Relaxed point defects in Al2BiAs (I-42d)

Each is one defect in a periodic cell, named by the atoms that it adds and removes. Nearby atoms may have rearranged, and its site needn't be the most stable one. Unless it was free, the lattice is the bulk crystal's, which may come from another functional.

S in place of one Bi atom (Al24As12Bi11S, charge -1), loosely relaxed in r2SCAN:
48
Lattice="3.0114 -9.0343 -5.9771 3.0114 9.0343 -5.9771 9.0343 -3.0114 5.9771" pbc="T T T"
Bi 5.981 -2.938 -9.055
As 9.005 -0.052 -8.967
Al 4.482 -4.725 -7.529
Al 7.506 -1.302 -7.463
Al 4.564 1.35 -7.536
As 5.968 -6.083 -6.069
Bi 8.98 -3.043 -5.956
S 14.571 -2.974 -5.996
As 6.006 0.009 -5.985
As 6.044 5.961 -6.013
As 12.042 0.032 -5.881
Al 4.96 -8.254 -5.152
Al 13.301 -4.388 -4.606
Al 7.239 -4.6 -4.496
Al 4.719 -1.527 -4.516
Al 10.695 -1.489 -4.457
Al 7.323 1.512 -4.503
Al 4.724 4.535 -4.506
Bi 3.169 -6.232 -3.23
Bi 9.007 -6.053 -2.982
As 5.998 -3.037 -3.012
As 12.033 -2.987 -3.003
Bi 3.011 0.026 -3.045
As 6.047 3.048 -3.031
Bi 9.032 6.008 -2.982
Bi 9.021 0.044 -2.943
Al 4.463 -4.417 -1.597
Al 4.527 1.763 -1.589
Al 7.507 -7.79 -1.473
Al 10.539 -4.308 -1.506
Al 7.49 -1.731 -1.493
Al 10.591 1.815 -1.5
Al 7.515 4.304 -1.481
Al 10.446 -10.421 -1.35
Al 1.667 -1.215 -0.989
Bi 12.012 -6.051 0.002
Bi 6.052 -6.007 0.007
As 9.015 -3.021 -0.016
Bi 5.972 0.002 -0.021
Bi 12.04 0.014 -0.033
As 9.016 3.004 0.015
Al 4.265 -1.55 1.488
Al 10.305 -1.497 1.466
Al 7.718 1.455 1.527
Al 7.812 -4.544 1.568
Al 10.356 -7.492 1.699
As 8.976 -0.101 3.053
As 9.179 -5.815 3.205

S in place of one Bi atom (Al24As12Bi11S, charge -3), loosely relaxed in r2SCAN:
48
Lattice="3.0114 -9.0343 -5.9771 3.0114 9.0343 -5.9771 9.0343 -3.0114 5.9771" pbc="T T T"
Bi 5.982 -2.902 -9.053
As 8.893 0.02 -9.025
Al 4.501 -4.69 -7.525
Al 7.518 -1.296 -7.451
Al 4.457 1.353 -7.546
As 5.905 -6.122 -6.061
As 5.964 0.013 -5.996
Bi 8.988 -3.063 -5.936
As 11.907 0.069 -5.94
Bi 3.008 3.049 -5.94
As 6.165 5.9 -5.871
S 14.41 -2.265 -5.557
Al 4.764 -8.338 -5.336
Al 7.21 -4.622 -4.504
Al 4.673 -1.508 -4.504
Al 7.315 1.47 -4.508
Al 10.786 -1.586 -4.402
Al 4.76 4.517 -4.392
Bi 3.13 -6.158 -3.152
Bi 9.019 -6.017 -2.964
As 12.119 -3.098 -3.02
As 5.983 -3.03 -3.007
Bi 9.031 -0.033 -2.99
As 6.058 2.962 -2.975
Bi 2.887 -0.125 -2.905
Bi 9.083 6.034 -2.917
Al 4.419 -4.368 -1.569
Al 4.461 1.696 -1.571
Al 10.581 1.745 -1.562
Al 7.412 -7.75 -1.523
Al 10.566 -4.199 -1.512
Al 7.481 -1.727 -1.477
Al 7.543 4.288 -1.471
Al 10.45 -10.258 -1.338
Al 1.47 -1.581 -0.811
Bi 6 -5.982 -0.009
Bi 11.978 -6.048 -0.016
As 8.989 -3.016 0.025
Bi 5.983 0.038 0.023
As 9.136 3.054 -0.039
Al 11.256 4.382 0.502
Al 10.319 -1.516 1.523
Al 7.788 1.559 1.497
Al 10.3 -7.546 1.617
Al 7.782 -4.566 1.564
Al 4.276 -1.504 1.58
As 8.983 -0.027 3.029
As 9.16 -5.92 3.088

S in place of one Bi atom (Al24As12Bi11S, charge -2, atomic moments summing to 0.3 μB), loosely relaxed in r2SCAN:
48
Lattice="3.0114 -9.0343 -5.9771 3.0114 9.0343 -5.9771 9.0343 -3.0114 5.9771" pbc="T T T"
Bi 5.992 -2.916 -9.081
As 9.012 -0.063 -8.952
Al 4.51 -4.703 -7.528
Al 4.572 1.364 -7.547
Al 7.508 -1.301 -7.448
As 5.972 -6.078 -6.066
Bi 8.991 -3.039 -5.954
S 14.52 -2.904 -6.02
As 5.994 0.014 -5.98
As 12.023 0.052 -5.888
Al 4.968 -8.287 -5.164
Al 13.324 -4.355 -4.644
Al 7.245 -4.594 -4.508
Al 4.695 -1.505 -4.498
Al 10.702 -1.475 -4.459
Al 7.323 1.518 -4.505
Al 4.745 4.541 -4.516
Bi 3.172 -6.222 -3.255
Bi 9 -6.065 -2.982
As 6.004 -3.026 -3.028
As 12.04 -2.984 -3.015
Bi 2.955 -0.031 -2.954
As 6.044 3.045 -3.023
Bi 9.017 0.045 -2.939
Al 4.495 -4.43 -1.613
Al 4.511 1.753 -1.587
Al 7.498 -7.813 -1.463
Al 10.539 -4.307 -1.515
Al 7.488 -1.73 -1.484
Al 10.595 1.81 -1.497
Al 7.531 4.322 -1.494
Al 10.434 -10.364 -1.355
Al 1.576 -1.326 -0.869
As 3.096 -3.124 -0.05
Bi 6.057 -6.022 -0.012
Bi 12.01 -6.046 0
As 9.015 -3.026 -0.012
Bi 5.969 0.008 -0.016
Bi 12.041 0.007 -0.021
As 9.025 3.02 0.007
Al 4.257 -1.558 1.476
Al 10.314 -1.515 1.492
Al 7.736 1.464 1.518
Al 7.813 -4.574 1.562
Al 10.332 -7.486 1.688
Bi 6.04 -3.009 2.983
As 8.988 -0.074 3.045
As 9.179 -5.839 3.195

S in place of one Bi atom (Al24As12Bi11S, charge +1), relaxed in HSE06:
48
Lattice="3.0114 -9.0343 -5.9771 3.0114 9.0343 -5.9771 9.0343 -3.0114 5.9771" pbc="T T T"
Bi 6.05 -2.983 -9
As 8.964 -0.011 -9.03
Bi 5.982 2.981 -8.995
Al 4.502 -4.706 -7.499
Al 7.519 -1.295 -7.451
Al 4.502 1.29 -7.455
S 3.012 -9.028 -5.976
As 5.96 -6.072 -6.016
Bi 9.007 -3.036 -5.967
As 5.998 -0.007 -5.962
As 12.068 -0.033 -5.983
Bi 3.017 3.027 -5.974
Bi 9.028 3.006 -5.984
Al 4.589 -7.599 -4.585
Al 13.481 -4.433 -4.577
Al 7.264 -4.561 -4.484
Al 4.697 -1.519 -4.459
Al 10.737 -1.507 -4.488
Al 7.314 1.496 -4.479
Al 4.749 4.521 -4.479
As 12.113 -3.001 -3.066
Bi 9.034 -6.026 -3.009
As 6.014 -3.016 -2.994
Bi 2.983 0.024 -2.954
Bi 9.039 -0.002 -2.991
As 6.032 3.011 -2.987
Bi 9.072 5.988 -2.953
Al 10.584 -4.314 -1.552
Al 7.515 -7.751 -1.541
Al 4.5 -4.305 -1.52
Al 7.538 -1.726 -1.499
Al 4.531 1.717 -1.491
Al 10.541 1.717 -1.499
Al 7.526 4.29 -1.469
Al 10.616 -10.444 -1.4
Al 1.434 -1.581 -1.391
Bi 12.035 -6.022 -0.007
As 2.991 -2.965 0.009
As 9.074 -3.02 -0.042
Bi 6.062 0.015 0.002
As 9.097 3.044 0.01
Al 10.308 -7.494 1.516
Al 7.763 -4.508 1.466
Al 4.349 -1.489 1.517
Al 10.335 -1.506 1.481
Al 7.775 1.508 1.533
As 9.029 -5.954 3.044
As 9.041 -0.064 3.034

S in place of one Bi atom (Al24As12Bi11S, atomic moments summing to 0.3 μB), relaxed in HSE06:
48
Lattice="3.0114 -9.0343 -5.9771 3.0114 9.0343 -5.9771 9.0343 -3.0114 5.9771" pbc="T T T"
Bi 6.06 -2.981 -8.998
Al 4.506 -4.709 -7.51
Al 7.53 -1.286 -7.452
Al 4.517 1.304 -7.464
As 5.963 -6.075 -6.023
Bi 9.022 -3.027 -5.97
As 6 -0.003 -5.96
Bi 3.02 3.021 -5.963
Al 4.563 -7.605 -4.613
Al 13.52 -4.429 -4.599
Al 7.273 -4.559 -4.498
Al 4.682 -1.508 -4.456
Al 10.749 -1.489 -4.489
Al 7.323 1.505 -4.481
Al 4.769 4.518 -4.48
As 5.947 -9.034 -3.069
As 12.131 -2.999 -3.077
Bi 2.979 -6.033 -3.031
Bi 9.034 -6.035 -3.017
As 6.02 -3.011 -3.009
Bi 9.046 0.006 -2.979
As 6.044 3.012 -2.978
Bi 2.95 -0.019 -2.918
Al 10.589 -4.31 -1.566
Al 7.485 -7.741 -1.536
Al 4.524 -4.307 -1.515
Al 7.537 -1.722 -1.496
Al 4.522 1.706 -1.505
Al 10.56 1.734 -1.491
Al 7.557 4.322 -1.489
Al 10.659 -10.365 -1.301
Al 1.413 -1.643 -1.285
As 9.011 -9.021 -0.023
Bi 6.02 -6.018 -0.013
Bi 12.034 -6.024 -0.016
As 3.037 -3.005 0.009
As 9.075 -3.024 -0.045
S 0.007 0.001 0
Bi 6.046 0.012 0.002
As 9.102 3.061 0.005
Al 10.284 -7.489 1.5
Al 7.76 -4.505 1.484
Al 4.352 -1.51 1.528
Al 10.332 -1.513 1.496
Al 7.786 1.509 1.507
As 9.049 -5.952 3.045
As 9.032 -0.045 3.015
Bi 6.11 -2.981 3.058

S in place of one Bi atom (Al24As12Bi11S, charge -1), relaxed in HSE06:
48
Lattice="3.0114 -9.0343 -5.9771 3.0114 9.0343 -5.9771 9.0343 -3.0114 5.9771" pbc="T T T"
Bi 5.976 -2.934 -9.061
As 9.004 -0.047 -8.967
Al 4.481 -4.715 -7.531
Al 7.505 -1.31 -7.467
Al 4.563 1.37 -7.542
As 5.969 -6.068 -6.067
Bi 8.983 -3.042 -5.957
S 14.556 -2.958 -5.98
As 6.002 0.014 -5.996
As 12.043 0.043 -5.882
Al 4.964 -8.238 -5.149
Al 13.291 -4.387 -4.607
Al 7.25 -4.595 -4.493
Al 4.72 -1.53 -4.522
Al 10.695 -1.485 -4.463
Al 7.328 1.51 -4.506
Al 4.717 4.538 -4.504
Bi 3.179 -6.247 -3.254
Bi 9.009 -6.055 -2.982
As 5.995 -3.04 -3.008
As 12.029 -2.982 -2.999
Bi 3.016 0.019 -3.048
As 6.042 3.041 -3.031
Bi 9.035 5.996 -2.987
Bi 9.022 0.041 -2.944
Al 4.448 -4.43 -1.61
Al 4.52 1.757 -1.582
Al 7.503 -7.781 -1.472
Al 10.542 -4.318 -1.502
Al 7.494 -1.727 -1.492
Al 10.596 1.814 -1.516
Al 7.514 4.303 -1.483
Al 10.433 -10.425 -1.349
Al 1.701 -1.198 -0.97
Bi 12.007 -6.061 0.011
Bi 6.043 -5.997 0.001
As 3.044 -3.075 -0.031
As 9.016 -3.028 -0.012
Bi 5.964 -0.002 -0.018
Bi 12.034 0.021 -0.033
As 9.017 2.994 0.01
Al 4.275 -1.558 1.503
Al 10.309 -1.497 1.47
Al 7.713 1.451 1.525
Al 7.81 -4.558 1.57
Al 10.359 -7.501 1.712
As 8.973 -0.101 3.057
As 9.194 -5.814 3.203

S in place of one Bi atom (Al24As12Bi11S, charge -3), loosely relaxed in HSE06:
48
Lattice="3.0114 -9.0343 -5.9771 3.0114 9.0343 -5.9771 9.0343 -3.0114 5.9771" pbc="T T T"
Bi 5.994 -2.905 -9.053
As 8.901 0.009 -9.023
Al 4.494 -4.675 -7.528
Al 4.452 1.356 -7.543
Al 7.513 -1.3 -7.446
As 5.906 -6.111 -6.066
As 5.96 0.015 -5.991
Bi 8.984 -3.06 -5.938
As 11.907 0.057 -5.945
Bi 3.008 3.051 -5.942
As 6.167 5.9 -5.877
S 14.407 -2.266 -5.534
Al 4.772 -8.342 -5.339
Al 7.216 -4.617 -4.5
Al 4.662 -1.506 -4.5
Al 7.318 1.472 -4.505
Al 10.776 -1.586 -4.398
Al 4.755 4.519 -4.397
Bi 3.118 -6.158 -3.144
Bi 9.019 -6.012 -2.963
As 12.116 -3.098 -3.022
As 5.982 -3.024 -3.005
Bi 9.027 -0.031 -2.988
As 6.052 2.964 -2.973
Bi 2.889 -0.118 -2.905
Bi 9.086 6.026 -2.916
Al 4.425 -4.377 -1.572
Al 4.458 1.691 -1.567
Al 10.579 1.736 -1.564
Al 7.416 -7.742 -1.523
Al 10.563 -4.199 -1.508
Al 7.477 -1.715 -1.475
Al 7.538 4.296 -1.471
Al 10.456 -10.275 -1.339
Al 1.475 -1.582 -0.824
Bi 6.002 -5.986 -0.003
Bi 11.974 -6.042 -0.016
As 8.988 -3.009 0.025
Bi 5.984 0.043 0.025
As 9.134 3.053 -0.044
Al 11.263 4.383 0.493
Al 10.329 -1.514 1.521
Al 7.78 1.564 1.501
Al 10.305 -7.556 1.606
Al 7.782 -4.57 1.56
Al 4.29 -1.51 1.578
As 8.984 -0.028 3.024
As 9.164 -5.931 3.084

S in place of one Bi atom (Al24As12Bi11S, charge -2, atomic moments summing to 0.3 μB), loosely relaxed in HSE06:
48
Lattice="3.0114 -9.0343 -5.9771 3.0114 9.0343 -5.9771 9.0343 -3.0114 5.9771" pbc="T T T"
Bi 5.992 -2.908 -9.1
As 9.006 -0.052 -8.948
Al 4.577 1.399 -7.557
Al 4.514 -4.688 -7.531
Al 7.507 -1.31 -7.45
As 5.97 -6.066 -6.065
Bi 8.995 -3.041 -5.951
S 14.499 -2.885 -6.008
As 5.983 0.018 -5.991
As 12.034 0.07 -5.887
Al 4.965 -8.281 -5.165
Al 13.315 -4.351 -4.648
Al 7.248 -4.588 -4.506
Al 4.69 -1.51 -4.497
Al 10.71 -1.47 -4.469
Al 7.328 1.51 -4.508
Al 4.749 4.545 -4.521
Bi 3.197 -6.245 -3.296
Bi 8.998 -6.066 -2.984
As 5.997 -3.032 -3.015
As 12.041 -2.974 -3.006
As 6.043 3.037 -3.023
Bi 2.955 -0.049 -2.946
Bi 9.025 0.036 -2.94
Al 4.471 -4.451 -1.625
Al 4.501 1.747 -1.585
Al 7.499 -7.804 -1.462
Al 10.547 -4.323 -1.515
Al 7.491 -1.727 -1.481
Al 10.607 1.804 -1.511
Al 7.534 4.325 -1.499
Al 10.415 -10.372 -1.36
Al 1.576 -1.323 -0.848
Bi 12.004 -6.06 0.014
Bi 6.048 -6.013 -0.017
As 3.115 -3.119 -0.046
As 9.027 -3.031 -0.013
Bi 5.958 0.011 -0.015
Bi 12.031 0.006 -0.008
As 9.029 3.008 -0.003
Al 4.265 -1.557 1.494
Al 10.318 -1.518 1.51
Al 7.729 1.465 1.519
Al 7.811 -4.578 1.559
Al 10.344 -7.498 1.713
Bi 6.041 -3.02 2.969
As 8.982 -0.068 3.056
As 9.188 -5.831 3.189
